Relaxed surfaces of Mn3CoSi4 (R3)

Miller indices refer to the conventional cell with roughly a = 6.3 Å, c = 7.7 Å. A slab's termination, or an adsorbate's site, needn't be the most stable one. Unless it was free, the lattice is the bulk crystal's, which may come from another functional.

A (10-11) slab (3 Co, 9 Mn and 12 Si atoms, net moment 9.4 μB), relaxed in PBEsol with the first 8 atoms held:
24
Lattice="4.444 0 0 -0.0137 4.444 0 0 0 26.3761" pbc="T T F"
Si 3.183 0.154 11.647
Co 2.279 2.286 11.584
Si 0.144 2.346 12.481
Mn 1.047 0.051 12.585
Mn 3.277 1.043 13.795
Si 2.332 3.176 13.896
Si 0.974 0.977 14.728
Mn 0.034 3.277 14.792
Si 3.154 0 7.253
Co 2.277 2.243 7.389
Si 0.081 2.381 7.854
Mn 0.97 0.114 8.127
Mn 3.301 1.079 9.365
Si 2.326 3.249 9.467
Si 0.983 1.001 10.284
Mn 0.04 3.283 10.337
Co 2.276 2.275 16.034
Si 3.178 0.129 16.11
Si 0.121 2.311 16.901
Mn 1.036 0.031 17.026
Mn 3.222 1.007 18.29
Si 2.308 3.166 18.394
Si 0.992 1.148 19.142
Mn 0.026 3.373 19.151

A (11-20) slab (4 Co, 12 Mn and 16 Si atoms, net moment 15.2 μB), relaxed in PBEsol with the first 12 atoms held:
32
Lattice="4.444 0 0 -0.0274 6.275 0 0 0 26.4578" pbc="T T F"
Mn 1.061 2.388 11.575
Mn 3.291 3.946 11.727
Co 2.306 0.12 12.433
Si 0.988 4.56 12.433
Si 0.171 0.798 13.023
Si 2.36 2.386 13.434
Mn 0.061 3.092 13.996
Si 3.183 4.934 13.987
Mn 1.047 5.526 14.723
Mn 3.305 0.809 14.874
Si 1.001 1.423 15.58
Co 2.293 3.258 15.58
Si 2.358 2.658 7.095
Mn 0.138 3.038 7.714
Si 3.246 4.927 7.694
Mn 1.025 5.471 8.351
Mn 3.319 0.849 8.508
Si 1.043 1.392 9.21
Co 2.31 3.28 9.335
Si 0.158 3.932 9.893
Si 2.356 5.535 10.254
Mn 0.057 6.229 10.841
Si 3.204 1.797 10.852
Si 0.15 3.934 16.173
Si 2.334 5.528 16.56
Mn 0.038 6.204 17.08
Si 3.21 1.819 17.253
Mn 1.031 2.308 17.982
Mn 3.349 4.026 18.113
Co 2.311 0.139 18.648
Si 1.102 4.517 18.777
Si 0.062 0.444 19.326

A (01-12) slab (4 Co, 12 Mn and 16 Si atoms, net moment 14.9 μB), relaxed in PBEsol with the first 12 atoms held:
32
Lattice="4.444 0 0 0 6.2944 0 0 0 26.4557" pbc="T T F"
Mn 0.034 1.584 11.573
Co 2.265 0 11.738
Mn 3.264 3.853 12.427
Si 0.13 5.704 12.416
Si 0.96 3.147 13.041
Si 3.155 1.593 13.415
Mn 1.02 0.857 14.006
Si 2.319 5.293 14.004
Mn 0.02 4.731 14.71
Co 2.252 3.147 14.876
Mn 3.25 0.706 15.565
Si 0.117 2.556 15.554
Si 3.211 1.521 7.154
Mn 1.006 0.914 7.729
Si 2.355 5.265 7.722
Mn 0.102 4.779 8.375
Co 2.247 3.116 8.601
Si 0.089 2.59 9.231
Mn 3.291 0.658 9.326
Si 0.993 6.293 9.917
Si 3.162 4.692 10.254
Si 2.329 2.159 10.849
Mn 1.017 4.005 10.874
Si 0.951 6.292 16.187
Si 3.147 4.739 16.55
Mn 0.989 4.009 17.118
Si 2.291 2.12 17.226
Mn 4.439 1.626 17.924
Co 2.241 6.247 17.989
Mn 3.113 3.808 18.731
Si 0.059 5.682 18.715
Si 0.873 3.38 19.403

A (3-1-21) slab (6 Co, 18 Mn and 24 Si atoms, net moment 20.4 μB), relaxed in PBEsol with the first 16 atoms held:
48
Lattice="4.444 0 0 0.0411 9.9247 0 0 0 24.8635" pbc="T T F"
Si 1.029 6.598 11.12
Mn 0.075 1.544 11.162
Mn 1.102 8.93 11.244
Si 0.185 4.027 11.356
Si 2.373 2.391 11.47
Mn 3.332 7.404 11.595
Co 2.32 4.858 11.702
Si 3.238 9.724 11.754
Si 1.001 0.647 13.11
Mn 1.074 2.978 13.234
Mn 0.088 5.517 13.152
Si 0.199 8.001 13.346
Si 2.387 6.365 13.46
Mn 3.305 1.453 13.584
Si 3.21 3.773 13.744
Co 2.334 8.831 13.691
Si 1.125 8.537 7.051
Mn 1.062 0.95 7.241
Mn 0.119 3.652 7.249
Si 2.383 4.455 7.412
Si 0.115 6.056 7.353
Mn 3.372 9.266 7.571
Si 3.235 1.754 7.672
Co 2.323 6.818 7.812
Si 1.042 2.621 9.12
Mn 0.095 7.504 9.176
Mn 1.084 4.957 9.257
Si 0.147 0.039 9.377
Si 2.384 8.345 9.499
Mn 3.316 3.404 9.584
Co 2.311 0.873 9.711
Si 3.23 5.733 9.748
Si 1.038 4.636 15.084
Mn 1.071 6.96 15.22
Mn 0.114 9.486 15.183
Si 0.147 2.06 15.347
Si 2.361 0.432 15.46
Mn 3.346 5.398 15.587
Co 2.3 2.876 15.677
Si 3.225 7.722 15.697
Mn 0.039 3.644 17.08
Si 1.104 8.574 17.224
Mn 1.053 1.057 17.271
Si 0.189 6.096 17.405
Si 2.261 4.351 17.51
Co 2.378 6.734 17.526
Mn 3.347 9.418 17.561
Si 3.239 1.864 17.751

A (11-23) slab (6 Co, 18 Mn and 24 Si atoms, net moment 20.3 μB), relaxed in PBEsol with the first 16 atoms held:
48
Lattice="4.444 0 0 0.0137 9.9493 0 0 0 24.8126" pbc="T T F"
Mn 3.277 4.409 11.144
Si 2.346 9.254 11.11
Co 2.279 6.943 11.261
Si 3.169 1.953 11.369
Si 0.974 3.546 11.504
Mn 0.047 8.499 11.603
Mn 1.033 1.068 11.698
Si 0.144 6.169 11.718
Mn 3.264 0.433 13.129
Si 2.332 5.278 13.095
Co 2.265 2.967 13.245
Si 3.169 7.926 13.354
Si 0.974 9.519 13.489
Mn 0.034 4.523 13.588
Si 0.13 2.193 13.703
Mn 1.033 7.041 13.683
Si 2.391 7.197 7.088
Mn 3.201 2.322 7.203
Si 3.33 9.866 7.361
Si 0.946 1.558 7.468
Co 2.308 4.949 7.459
Si 0.118 4.176 7.638
Mn 0.134 6.547 7.624
Mn 1.137 9.022 7.759
Si 2.33 3.289 9.142
Mn 3.305 8.376 9.135
Co 2.27 0.95 9.263
Si 3.189 5.911 9.376
Si 1.004 7.523 9.541
Mn 0.048 2.534 9.599
Si 0.136 0.209 9.739
Mn 1.017 5.046 9.709
Si 2.308 1.286 15.079
Mn 3.267 6.414 15.133
Co 2.267 8.917 15.233
Si 3.177 3.96 15.348
Si 0.987 5.528 15.461
Mn 4.439 0.552 15.602
Mn 1.03 3.06 15.676
Si 0.117 8.172 15.671
Mn 3.277 2.387 17.081
Co 2.263 4.94 17.181
Si 2.259 7.277 17.175
Si 3.049 9.851 17.337
Si 1.046 1.603 17.523
Mn 4.451 6.541 17.534
Si 0.117 4.183 17.709
Mn 0.852 9.15 17.662

A (5-2-31) slab (9 Co, 27 Mn and 36 Si atoms, net moment 34.5 μB), relaxed in PBEsol with the first 28 atoms held:
72
Lattice="4.444 0 0 0.0685 16.0001 0 0 0 25.2979" pbc="T T F"
Si 3.224 5.323 10.711
Si 2.401 7.93 10.752
Si 0.213 9.568 10.843
Si 1.056 12.148 10.928
Co 2.348 10.349 11.289
Mn 1.129 14.446 11.341
Mn 3.359 12.889 11.499
Mn 0.075 0.975 11.575
Si 3.265 15.171 11.946
Si 2.373 1.778 11.986
Si 0.185 3.416 12.077
Si 1.029 5.996 12.162
Co 2.32 4.197 12.523
Mn 1.102 8.294 12.575
Mn 3.332 6.736 12.733
Mn 0.116 10.823 12.809
Si 3.238 9.018 13.18
Si 2.415 11.626 13.221
Si 0.226 13.263 13.311
Si 1.07 15.843 13.396
Mn 1.074 2.141 13.81
Co 2.361 14.044 13.757
Mn 3.305 0.584 13.968
Mn 0.088 4.671 14.044
Si 3.21 2.866 14.414
Si 2.387 5.473 14.455
Si 0.199 7.111 14.546
Si 1.042 9.691 14.631
Si 0.119 12.365 7.066
Si 1.203 14.612 7.114
Mn 1.091 0.885 7.625
Co 2.372 12.791 7.679
Mn 3.445 15.216 7.708
Mn 0.128 3.557 7.954
Si 3.268 1.611 8.149
Si 2.391 4.33 8.223
Si 0.114 5.93 8.355
Si 1.128 8.458 8.406
Mn 1.086 10.794 8.741
Co 2.321 6.629 8.894
Mn 3.378 9.114 8.973
Mn 0.127 13.316 9.163
Si 3.268 11.434 9.375
Si 2.417 14.082 9.54
Si 0.225 15.715 9.621
Si 1.047 2.304 9.69
Co 2.32 0.493 10.048
Mn 1.084 4.608 10.112
Mn 3.32 3.026 10.246
Mn 0.103 7.144 10.343
Co 2.332 7.886 14.984
Mn 1.098 11.987 15.038
Mn 3.363 10.392 15.214
Mn 0.154 14.492 15.317
Si 3.256 12.684 15.603
Si 2.448 15.317 15.696
Si 0.17 0.949 15.769
Si 1.045 3.574 15.921
Co 2.323 1.698 16.182
Mn 1.048 5.885 16.334
Mn 3.314 4.266 16.515
Mn 0.053 8.452 16.479
Si 3.246 6.594 16.897
Si 2.277 9.106 16.991
Si 0.223 10.858 17.096
Si 1.158 13.344 17.221
Co 2.411 11.472 17.301
Mn 1.155 15.735 17.571
Mn 0.164 2.27 17.71
Mn 3.402 14.109 17.665
Si 3.3 0.422 18.125
Si 2.384 2.746 18.257

A (02-21) slab (4 Co, 12 Mn and 16 Si atoms, net moment 14 μB), relaxed in PBEsol with the first 14 atoms held:
32
Lattice="6.275 0 0 -3.1181 5.4455 0 0 0 24.2528" pbc="T T F"
Si 1.783 1.921 10.341
Si 3.915 0.21 10.372
Si -1.719 4.635 10.371
Mn -0.065 0.854 11.107
Mn 3.932 2.349 11.125
Co 0.11 3.574 11.122
Si 2.375 4.102 11.976
Mn 2.364 0.461 12.277
Si 4.536 1.008 12.939
Si 0.778 2.029 12.94
Si -1.355 3.74 12.909
Mn 3.072 2.673 13.676
Mn 0.794 4.168 13.693
Co -3.028 5.393 13.69
Mn -0.736 2.267 7.147
Si 4.903 0.13 7.821
Si 3.951 3.811 7.835
Si 1.415 2.779 7.853
Mn 0.82 0.538 8.539
Mn -0.083 4.482 8.494
Co 3.26 1.726 8.569
Si -0.761 2.26 9.437
Mn 2.381 4.087 9.685
Si 2.345 0.419 14.493
Mn -0.784 2.273 14.796
Si 1.418 2.848 15.542
Si 4.895 0.091 15.58
Si 3.88 3.824 15.609
Co 3.231 1.671 16.1
Mn -0.182 4.404 16.238
Mn 0.806 0.665 16.26
Si -1.001 2.155 17.094

A (10-11) slab (3 Co, 9 Mn and 12 Si atoms, net moment 9.1 μB), relaxed in PBEsol with the first 8 atoms held:
24
Lattice="4.444 0 0 -0.0137 4.444 0 0 0 26.4015" pbc="T T F"
Mn 3.291 1.057 11.584
Si 2.346 3.19 11.684
Si 0.988 0.991 12.517
Mn 0.047 3.291 12.581
Co 2.279 2.286 13.816
Si 3.183 0.154 13.88
Si 0.144 2.346 14.714
Mn 1.047 0.051 14.818
Mn 3.333 1.122 7.184
Si 2.325 3.32 7.282
Si 1.067 0.998 7.952
Mn 0.098 3.288 8.109
Co 2.288 2.28 9.389
Si 3.217 0.127 9.479
Si 0.158 2.348 10.255
Mn 1.06 0.062 10.366
Mn 3.282 1.035 16.034
Si 2.332 3.182 16.139
Si 0.996 1.009 16.935
Mn 0.033 3.292 17.022
Co 2.319 2.271 18.248
Si 3.16 0.123 18.425
Si 0.107 2.158 19.107
Mn 0.957 4.367 19.186

A (4-1-32) slab (8 Co, 24 Mn and 32 Si atoms, net moment 28.8 μB), relaxed in PBEsol with the first 25 atoms held:
64
Lattice="4.444 0 0 0.0548 14.04 0 0 0 25.2901" pbc="T T F"
Mn 1.116 13.7 10.554
Si 1.042 11.375 10.761
Si 3.196 0.519 10.946
Mn 3.346 12.24 11.117
Si 0.199 8.864 11.36
Mn 0.088 6.377 11.519
Co 2.334 9.735 11.584
Si 2.387 7.26 11.704
Mn 1.074 3.876 11.96
Si 1.001 1.55 12.168
Si 3.21 4.734 12.353
Mn 3.305 2.415 12.524
Si 0.213 13.079 12.766
Mn 0.102 10.593 12.926
Co 2.348 13.95 12.991
Si 2.401 11.476 13.111
Mn 1.088 8.091 13.367
Si 1.015 5.766 13.574
Si 3.224 8.95 13.759
Mn 3.318 6.631 13.93
Si 0.171 3.255 14.173
Mn 0.061 0.768 14.332
Co 2.306 4.126 14.397
Si 2.36 1.651 14.517
Mn 1.102 12.307 14.774
Si 4.455 10.298 7.198
Mn 0.206 7.89 7.367
Si 2.465 8.66 7.409
Co 2.265 11.038 7.614
Mn 1.1 5.237 7.721
Si 1.097 2.894 7.865
Si 3.277 6.093 8.026
Mn 3.346 3.687 8.27
Si 0.087 0.45 8.53
Mn 0.131 12.078 8.711
Si 2.398 13.006 8.746
Co 2.297 1.305 8.858
Mn 1.133 9.469 9.158
Si 1.065 7.136 9.368
Si 3.302 10.34 9.568
Mn 3.337 8 9.698
Si 0.169 4.637 9.962
Mn 0.07 2.176 10.108
Co 2.339 5.501 10.178
Si 2.362 3.056 10.317
Si 1.06 9.995 14.961
Si 3.258 13.131 15.114
Mn 3.371 10.824 15.351
Si 0.165 7.493 15.588
Mn 0.073 5.004 15.744
Co 2.327 8.35 15.798
Si 2.364 5.905 15.904
Mn 1.019 2.518 16.246
Si 1.072 0.144 16.491
Si 3.194 3.32 16.617
Mn 3.319 0.982 16.735
Mn 0.081 9.312 17.076
Si 0.214 11.781 17.059
Co 2.407 12.423 17.073
Si 2.3 10.074 17.405
Mn 1.093 6.8 17.631
Si 1.208 4.402 17.765
Si 3.271 7.686 18.007
Mn 3.43 5.332 18.054

A (4-1-32) slab (8 Co, 24 Mn and 32 Si atoms, net moment 29 μB), relaxed in PBEsol with the first 25 atoms held:
64
Lattice="4.444 0 0 0.0548 14.04 0 0 0 25.2767" pbc="T T F"
Mn 3.318 3.809 10.517
Si 0.171 0.433 10.759
Mn 0.116 11.986 10.919
Co 2.306 1.304 10.983
Si 2.415 12.869 11.104
Mn 1.102 9.485 11.36
Si 1.029 7.159 11.567
Si 3.238 10.343 11.752
Mn 3.332 8.024 11.923
Si 0.185 4.648 12.166
Mn 0.075 2.162 12.325
Co 2.32 5.519 12.39
Si 2.373 3.045 12.51
Mn 1.116 13.7 12.766
Si 1.042 11.375 12.974
Si 3.196 0.519 13.159
Mn 3.346 12.24 13.33
Si 0.199 8.864 13.573
Mn 0.088 6.377 13.732
Co 2.334 9.735 13.797
Si 2.387 7.26 13.917
Mn 1.074 3.876 14.173
Si 1.001 1.55 14.381
Si 3.21 4.734 14.565
Mn 3.305 2.415 14.736
Mn 1.271 10.801 7.205
Si 1.16 8.477 7.259
Si 3.475 11.707 7.59
Mn 3.413 9.301 7.674
Si 0.137 6.089 7.914
Mn 0.126 3.709 8.164
Si 2.389 4.513 8.206
Co 2.35 6.905 8.26
Mn 1.031 1.083 8.499
Si 1.047 12.773 8.66
Si 3.215 1.913 8.842
Mn 3.334 13.589 9.074
Si 0.202 10.22 9.393
Mn 0.108 7.78 9.517
Co 2.348 11.124 9.586
Si 2.393 8.66 9.709
Mn 1.096 5.284 9.959
Si 1.043 2.965 10.172
Si 3.238 6.12 10.338
Si 0.192 13.076 14.98
Mn 0.121 10.597 15.171
Co 2.338 13.94 15.194
Si 2.406 11.499 15.336
Mn 1.071 8.104 15.576
Si 1.054 5.754 15.739
Si 3.229 8.942 15.929
Mn 3.355 6.635 16.108
Mn 0.034 0.816 16.462
Si 0.144 3.181 16.549
Co 2.295 4.077 16.587
Si 2.269 1.643 16.799
Mn 1.087 12.38 17.039
Si 1.107 10.004 17.33
Si 3.264 13.244 17.404
Mn 3.352 10.871 17.554
Si 0.178 7.629 17.849
Mn 4.375 5.142 17.875
Co 2.387 8.237 17.877
Si 2.152 5.932 18.058

A (12-35) slab (9 Co, 27 Mn and 36 Si atoms, net moment 33.6 μB), relaxed in PBEsol with the first 28 atoms held:
72
Lattice="4.444 0 0 0.0137 16.0458 0 0 0 25.2938" pbc="T T F"
Si 0.144 7.297 10.657
Si 3.169 3.07 10.832
Si 0.974 4.668 10.769
Si 2.332 0.41 10.903
Mn 1.033 2.233 11.268
Co 2.279 14.182 11.338
Mn 3.277 11.653 11.536
Mn 0.047 15.768 11.485
Si 0.144 13.47 11.887
Si 0.974 10.841 12
Si 2.332 6.583 12.133
Si 3.169 9.243 12.063
Mn 1.033 8.406 12.499
Co 2.265 4.309 12.569
Mn 0.034 5.895 12.716
Mn 3.264 1.78 12.767
Si 0.13 3.597 13.118
Si 0.96 0.968 13.231
Si 3.169 15.416 13.294
Si 2.332 12.756 13.364
Mn 1.033 14.579 13.73
Co 2.265 10.482 13.8
Mn 0.034 12.068 13.947
Mn 3.264 7.953 13.998
Si 0.13 9.77 14.349
Si 3.155 5.543 14.525
Si 0.96 7.141 14.462
Si 2.319 2.883 14.595
Si 3.203 0.532 7.143
Si 2.367 13.987 7.199
Mn 1.016 15.882 7.591
Co 2.296 11.763 7.813
Mn 0.113 13.326 7.779
Mn 3.202 9.092 7.879
Si 0.106 10.985 8.079
Si 0.946 8.361 8.24
Si 3.309 6.728 8.328
Si 2.362 4.018 8.398
Mn 1.116 5.924 8.819
Co 2.249 1.791 8.884
Mn 0.104 3.486 8.983
Mn 3.308 15.305 9.104
Si 0.085 1.176 9.398
Si 3.187 12.915 9.608
Si 1.01 14.548 9.554
Si 2.33 10.292 9.682
Mn 1.014 12.1 10.03
Co 2.269 7.984 10.095
Mn 0.048 9.597 10.232
Mn 3.279 5.47 10.27
Co 2.249 0.593 15.034
Mn 1.021 4.703 14.969
Mn 4.441 2.209 15.205
Mn 3.256 14.143 15.245
Si 0.11 15.952 15.561
Si 0.97 13.303 15.675
Si 3.158 11.729 15.755
Si 2.296 9.02 15.907
Co 2.271 6.744 16.222
Mn 0.996 10.897 16.162
Mn 3.278 4.212 16.455
Mn 4.443 8.411 16.478
Si 0.111 6.077 16.834
Si 3.03 1.782 17.005
Si 1.047 3.487 16.984
Si 2.246 15.249 17.16
Mn 0.833 1.119 17.415
Co 2.231 12.933 17.453
Mn 4.436 14.547 17.61
Mn 3.119 10.386 17.707
Si 0.069 12.221 18.068
Si 0.88 9.821 18.273

A (13-41) slab (7 Co, 21 Mn and 28 Si atoms, net moment 27.4 μB), relaxed in PBEsol with the first 21 atoms held:
56
Lattice="6.275 0 0 -3.0987 9.4287 0 0 0 24.4006" pbc="T T F"
Mn 3.111 7.792 10.572
Si 2.395 5.441 10.809
Si 4.556 2.202 10.893
Mn 0.833 9.226 10.996
Si 0.797 3.184 11.172
Co 0.11 0.977 11.327
Si -1.335 4.839 11.609
Mn -0.735 7.095 11.59
Mn 3.092 3.603 12.055
Si 2.375 1.252 12.293
Si 1.438 7.441 12.377
Mn 0.814 5.037 12.479
Si -2.321 8.423 12.656
Co 3.267 6.216 12.811
Si 4.92 0.65 13.092
Mn -0.754 2.906 13.073
Mn -0.027 8.843 13.539
Si -0.743 6.491 13.776
Si 1.418 3.252 13.86
Mn 0.794 0.848 13.963
Si 3.935 4.234 14.139
Mn 5.539 0.81 7.124
Si 1.794 7.979 7.193
Mn -0.128 6.737 7.576
Si -0.641 4.444 7.827
Si 1.414 1.058 7.989
Mn -2.315 8.178 8.045
Si 3.945 2.074 8.239
Co 0.176 9.293 8.381
Mn 2.348 6.094 8.545
Si 1.796 3.842 8.691
Mn -0.039 2.566 9.019
Si 5.513 0.182 9.34
Si -1.748 6.325 9.356
Mn 3.957 3.965 9.472
Si 0.816 7.377 9.714
Co 0.123 5.163 9.902
Mn 2.377 1.854 10.098
Si -1.305 9.022 10.152
Co 3.22 2.011 14.33
Mn 2.377 8.163 14.53
Si 1.814 5.898 14.6
Mn -0.058 4.648 14.958
Si -0.749 2.282 15.197
Si -1.706 8.451 15.399
Mn 3.954 6.086 15.506
Si 3.852 0.006 15.707
Co 0.164 7.229 15.694
Mn 2.325 4.017 16.117
Si 1.754 1.672 16.192
Mn 6.071 0.386 16.488
Si 2.312 7.42 16.733
Si 4.535 4.34 16.913
Mn 4.001 1.996 16.977
Co 0.122 3.103 17.049
Si 0.541 5.425 17.071
